Relaxed structures from a DFT study of Y on Hf's site next to interstitial H in HfZrO4 (Pc); polar orthorhombic phase, Hf and Zr in alternate (001) planes

They can include metastable forms, forms that only their symmetry keeps from distorting, and reference structures, such as a clean host or a free molecule. Many lattices were held, and may come from another functional. Learned potentials proposed many of the starting structures, and made any amorphous part.

A supercell with the defect (1 H, 15 Hf, 64 O, 1 Y and 16 Zr atoms), relaxed in r2SCAN:
97
Lattice="10.5309 0 -0.0159 -0.0154 5.0511 10.1562 5.2654 -10.1022 -0.008" pbc="T T T"
Hf 13.347 -6.229 -0.008
Hf 5.432 -3.886 0.001
Hf 2.81 -1.18 0.001
O 11.943 -5.239 1.232
O 9.295 -4.843 1.227
O 6.657 -0.221 1.197
O 9.307 0.183 1.229
O 6.67 -5.257 1.257
O 4.046 -4.877 1.27
O 1.408 -0.202 1.26
O 4.045 0.193 1.255
O 5.933 -7.956 1.816
O 11.217 -7.962 1.843
O 8.576 -7.213 1.788
O 13.847 -7.221 1.818
O 5.921 -2.906 1.847
O 11.199 -2.896 1.808
O 3.308 -2.17 1.815
O 8.57 -2.132 1.832
Zr 7.737 1.111 2.401
Zr 5.114 -6.244 2.54
Zr 10.349 -6.215 2.502
Zr 7.727 -3.86 2.506
Zr 12.999 -3.871 2.5
Zr 10.373 -1.187 2.534
Zr 2.465 1.174 2.526
Zr 5.1 -1.181 2.552
O 6.569 -0.227 3.742
O 11.802 -5.27 3.798
O 6.52 -5.243 3.804
O 3.903 -4.798 3.808
O 9.147 -4.77 3.781
O 1.201 -0.185 3.817
O 3.77 0.112 3.775
O 9.116 0.267 3.804
O 9.806 -7.099 4.288
O 12.435 -2.884 4.345
O 7.197 -7.913 4.36
O 15.098 -7.186 4.399
O 7.193 -2.875 4.382
O 4.56 -2.164 4.409
O 9.824 -2.14 4.384
O 7.328 2.187 4.412
H 8.047 1.627 4.749
Hf 8.088 -6.19 5.039
Hf 13.393 -6.063 5.087
Hf 5.472 -3.86 5.068
Hf 10.695 -3.873 5.054
Hf 2.777 -1.197 5.089
Hf 8.057 -1.162 5.058
Y 5.331 1.173 5.102
Hf 10.734 1.187 5.062
O 6.679 -5.248 6.333
O 11.94 -5.218 6.321
O 9.301 -4.855 6.316
O 14.586 -4.836 6.322
O 11.907 -0.2 6.317
O 9.29 0.227 6.308
O 6.7 -0.227 6.371
O 3.949 0.109 6.408
O 3.34 2.85 6.841
O 5.94 -2.903 6.908
O 11.195 -2.89 6.892
O 3.297 -2.203 6.912
O 8.576 -2.161 6.89
O 0.692 2.152 6.914
O 8.579 2.906 6.881
O 5.977 2.178 7.056
Zr 10.352 -6.232 7.613
Zr 15.637 -6.243 7.589
Zr 7.73 -3.867 7.602
Zr 12.983 -3.864 7.632
Zr 5.094 -1.193 7.624
Zr 10.345 -1.174 7.583
Zr 2.467 1.162 7.617
Zr 7.721 1.185 7.633
O 6.49 -5.254 8.887
O 11.744 -5.254 8.873
O 9.11 -4.861 8.884
O 14.39 -4.872 8.869
O 6.479 -0.202 8.907
O 11.756 -0.211 8.872
O 3.855 0.192 8.924
O 9.126 0.182 8.876
O 7.163 -2.873 9.445
O 9.799 -2.186 9.438
O 9.804 2.853 9.43
O 12.434 -2.89 9.48
O 4.526 -2.2 9.451
O 7.193 2.142 9.526
O 1.904 2.177 9.458
O 4.531 2.871 9.464
Hf 5.436 -3.888 10.135
Hf 10.669 -3.887 10.132
Hf 8.053 -1.17 10.136
Hf 10.697 1.158 10.124
Hf 8.066 3.856 10.125

A supercell with the defect (1 H, 15 Hf, 64 O, 1 Y and 16 Zr atoms), relaxed in HSE06:
97
Lattice="10.5309 0 -0.0159 -0.0154 5.0511 10.1562 5.2654 -10.1022 -0.008" pbc="T T T"
Hf 10.681 -8.932 -0.014
Hf 8.068 -6.225 -0.012
Hf 13.346 -6.233 0.004
Hf 5.43 -3.882 0.012
Hf 2.808 -1.185 0.01
O 11.954 -5.226 1.239
O 9.308 -4.855 1.235
O 6.671 -0.207 1.2
O 9.315 0.175 1.239
O 6.684 -5.243 1.265
O 4.058 -4.889 1.28
O 1.419 -0.188 1.266
O 4.058 0.18 1.265
O 5.948 -7.938 1.802
O 11.232 -7.945 1.83
O 8.59 -7.23 1.773
O 13.861 -7.237 1.805
O 5.935 -2.89 1.835
O 11.211 -2.879 1.797
O 3.32 -2.187 1.803
O 8.582 -2.147 1.818
Zr 7.736 1.11 2.409
Zr 10.348 -6.215 2.512
Zr 7.725 -3.857 2.518
Zr 12.995 -3.868 2.511
Zr 10.369 -1.189 2.542
Zr 2.463 1.177 2.537
Zr 5.114 -6.246 2.551
Zr 5.097 -1.184 2.564
O 6.554 -0.216 3.744
O 11.79 -5.26 3.804
O 6.51 -5.233 3.808
O 3.89 -4.809 3.814
O 9.137 -4.781 3.787
O 1.187 -0.172 3.818
O 3.761 0.104 3.782
O 9.1 0.255 3.809
O 7.189 -7.903 4.345
O 9.794 -7.114 4.271
O 12.425 -2.871 4.329
O 15.093 -7.196 4.383
O 7.183 -2.864 4.367
O 4.552 -2.176 4.393
O 9.815 -2.149 4.367
O 7.325 2.192 4.402
H 8.04 1.634 4.742
Hf 8.091 -6.197 5.048
Hf 13.395 -6.066 5.1
Hf 5.472 -3.856 5.076
Hf 10.695 -3.867 5.065
Hf 2.778 -1.202 5.099
Hf 8.054 -1.164 5.068
Y 5.329 1.174 5.114
Hf 10.733 1.192 5.071
O 6.694 -5.234 6.341
O 11.958 -5.2 6.328
O 9.317 -4.869 6.324
O 14.602 -4.853 6.328
O 11.919 -0.189 6.322
O 9.302 0.213 6.315
O 6.708 -0.214 6.378
O 3.959 0.097 6.419
O 3.354 2.831 6.828
O 5.951 -2.887 6.895
O 11.207 -2.87 6.877
O 3.31 -2.221 6.897
O 8.586 -2.176 6.876
O 0.706 2.167 6.902
O 8.595 2.89 6.87
O 5.994 2.2 7.037
Zr 10.349 -6.237 7.624
Zr 15.637 -6.249 7.6
Zr 7.726 -3.864 7.612
Zr 12.981 -3.859 7.644
Zr 5.09 -1.197 7.636
Zr 10.342 -1.175 7.591
Zr 2.466 1.16 7.625
Zr 7.715 1.188 7.64
O 6.473 -5.24 8.891
O 11.726 -5.238 8.874
O 9.092 -4.872 8.889
O 14.373 -4.885 8.872
O 6.463 -0.189 8.91
O 11.741 -0.197 8.874
O 3.841 0.18 8.931
O 9.111 0.172 8.879
O 7.15 -2.859 9.428
O 4.515 -2.212 9.436
O 9.789 -2.197 9.419
O 1.895 2.188 9.441
O 9.796 2.843 9.417
O 4.522 2.859 9.448
O 12.423 -2.876 9.463
O 7.182 2.155 9.507
Hf 5.435 -3.883 10.145
Hf 10.696 1.164 10.133
Hf 8.065 3.85 10.133

A supercell with the defect (1 H, 15 Hf, 64 O, 1 Y and 16 Zr atoms), relaxed in PBEsol:
97
Lattice="10.5309 0 -0.0159 -0.0154 5.0511 10.1562 5.2654 -10.1022 -0.008" pbc="T T T"
Hf 13.347 -6.229 -0.008
Hf 5.432 -3.886 0.002
Hf 2.81 -1.181 0.001
O 11.942 -5.237 1.242
O 9.295 -4.844 1.237
O 6.654 -0.222 1.203
O 9.307 0.181 1.238
O 6.67 -5.256 1.266
O 4.046 -4.879 1.278
O 1.408 -0.201 1.269
O 4.045 0.193 1.264
O 5.938 -7.951 1.813
O 11.223 -7.955 1.835
O 8.581 -7.218 1.785
O 13.853 -7.226 1.813
O 5.926 -2.901 1.843
O 11.203 -2.89 1.805
O 3.313 -2.175 1.811
O 8.574 -2.136 1.829
Zr 7.73 1.11 2.397
Zr 5.111 -6.243 2.54
Zr 10.345 -6.215 2.504
Zr 7.724 -3.862 2.508
Zr 12.997 -3.872 2.501
Zr 10.371 -1.187 2.533
Zr 2.463 1.173 2.528
Zr 5.098 -1.179 2.552
O 6.563 -0.224 3.746
O 11.796 -5.269 3.803
O 6.517 -5.243 3.808
O 3.899 -4.799 3.812
O 9.143 -4.773 3.787
O 1.198 -0.185 3.823
O 3.77 0.113 3.78
O 9.108 0.274 3.814
O 9.806 -7.105 4.285
O 12.435 -2.884 4.339
O 7.197 -7.914 4.355
O 15.097 -7.185 4.394
O 7.191 -2.875 4.374
O 4.559 -2.164 4.402
O 9.822 -2.137 4.376
O 7.33 2.182 4.404
H 8.078 1.611 4.714
Hf 8.09 -6.191 5.04
Hf 13.391 -6.067 5.087
Hf 5.471 -3.86 5.067
Hf 10.696 -3.872 5.054
Hf 2.778 -1.196 5.09
Hf 8.055 -1.161 5.058
Y 5.336 1.17 5.104
Hf 10.736 1.189 5.065
O 6.678 -5.246 6.342
O 11.939 -5.217 6.33
O 9.302 -4.855 6.324
O 14.585 -4.837 6.33
O 11.909 -0.197 6.327
O 9.292 0.224 6.318
O 6.699 -0.225 6.378
O 3.953 0.111 6.414
O 3.342 2.848 6.841
O 5.945 -2.898 6.904
O 11.2 -2.884 6.887
O 3.303 -2.207 6.907
O 8.579 -2.165 6.886
O 0.697 2.157 6.913
O 8.585 2.901 6.878
O 5.982 2.184 7.046
Zr 10.349 -6.232 7.612
Zr 15.634 -6.241 7.59
Zr 7.726 -3.869 7.602
Zr 12.98 -3.864 7.631
Zr 5.092 -1.191 7.624
Zr 10.34 -1.173 7.584
Zr 2.465 1.162 7.618
Zr 7.718 1.185 7.63
O 6.486 -5.254 8.892
O 11.74 -5.253 8.876
O 9.106 -4.861 8.888
O 14.387 -4.871 8.873
O 6.476 -0.201 8.911
O 11.753 -0.212 8.877
O 3.853 0.192 8.928
O 9.123 0.184 8.881
O 7.161 -2.873 9.438
O 4.525 -2.198 9.445
O 9.797 -2.185 9.43
O 9.805 2.855 9.424
O 12.433 -2.891 9.473
O 7.191 2.141 9.517
O 1.905 2.174 9.453
O 4.53 2.871 9.456
Hf 5.436 -3.887 10.136
Hf 10.668 -3.887 10.13
Hf 8.053 -1.17 10.135
Hf 10.697 1.157 10.124
Hf 8.067 3.854 10.124

A supercell with the defect (1 H, 15 Hf, 64 O, 1 Y and 16 Zr atoms), relaxed in RPBE:
97
Lattice="10.5309 0 -0.0159 -0.0154 5.0511 10.1562 5.2654 -10.1022 -0.008" pbc="T T T"
Hf 13.347 -6.229 -0.02
O 11.928 -5.254 1.23
O 9.282 -4.834 1.224
O 6.64 -0.236 1.197
O 9.294 0.192 1.223
O 6.655 -5.272 1.252
O 4.031 -4.866 1.263
O 1.392 -0.217 1.256
O 4.03 0.206 1.251
O 5.92 -7.969 1.836
O 8.565 -7.202 1.813
O 13.834 -7.209 1.838
O 11.187 -2.907 1.828
O 3.298 -2.158 1.835
O 11.204 -7.973 1.862
O 5.91 -2.918 1.866
O 8.558 -2.122 1.851
Zr 7.729 1.111 2.393
Zr 5.108 -6.242 2.528
Zr 10.347 -6.214 2.497
Zr 7.723 -3.866 2.493
Zr 12.995 -3.874 2.487
Zr 5.098 -1.175 2.542
Zr 10.368 -1.184 2.522
Zr 2.461 1.168 2.514
O 6.573 -0.233 3.737
O 6.528 -5.258 3.791
O 11.81 -5.281 3.785
O 3.912 -4.784 3.795
O 9.155 -4.759 3.769
O 1.212 -0.201 3.808
O 3.782 0.128 3.765
O 9.125 0.28 3.792
O 9.835 -7.08 4.315
O 15.112 -7.168 4.413
O 7.212 -2.895 4.393
O 12.457 -2.907 4.362
O 4.581 -2.141 4.426
O 9.843 -2.12 4.4
O 1.954 2.167 4.383
O 7.337 2.171 4.424
H 8.067 1.607 4.75
Hf 8.089 -6.191 5.03
Hf 10.694 -3.874 5.044
Hf 8.056 -1.162 5.05
Hf 13.39 -6.061 5.074
Hf 5.472 -3.861 5.056
Hf 2.779 -1.194 5.077
Y 5.334 1.171 5.089
Hf 10.736 1.186 5.052
O 6.661 -5.261 6.327
O 11.921 -5.236 6.318
O 9.285 -4.839 6.312
O 14.568 -4.818 6.319
O 11.894 -0.213 6.314
O 9.274 0.241 6.303
O 6.683 -0.236 6.363
O 3.941 0.128 6.396
O 5.93 -2.914 6.926
O 11.184 -2.903 6.914
O 3.285 -2.186 6.935
O 8.564 -2.148 6.912
O 0.679 2.14 6.933
O 3.323 2.867 6.868
O 8.565 2.918 6.901
O 5.958 2.16 7.07
Zr 10.349 -6.23 7.599
Zr 15.631 -6.24 7.576
Zr 7.725 -3.874 7.59
Zr 12.98 -3.868 7.621
Zr 5.091 -1.186 7.609
Zr 10.342 -1.171 7.572
Zr 2.464 1.16 7.608
Zr 7.715 1.18 7.623
O 6.501 -5.271 8.875
O 11.757 -5.271 8.864
O 14.402 -4.857 8.858
O 9.121 -4.848 8.872
O 6.49 -0.219 8.896
O 11.767 -0.229 8.863
O 3.866 0.206 8.909
O 9.137 0.196 8.865
O 9.825 2.874 9.443
O 7.186 -2.898 9.462
O 12.455 -2.915 9.497
O 4.548 -2.178 9.466
O 9.821 -2.164 9.454
O 7.213 2.119 9.538
O 1.925 2.152 9.474
O 4.551 2.892 9.479
Hf 5.437 -3.891 10.123
Hf 10.669 -3.89 10.121
Hf 8.056 -1.172 10.127
Hf 5.417 1.164 10.146
Hf 10.696 1.155 10.114
Hf 2.795 3.871 10.147
Hf 8.067 3.857 10.114
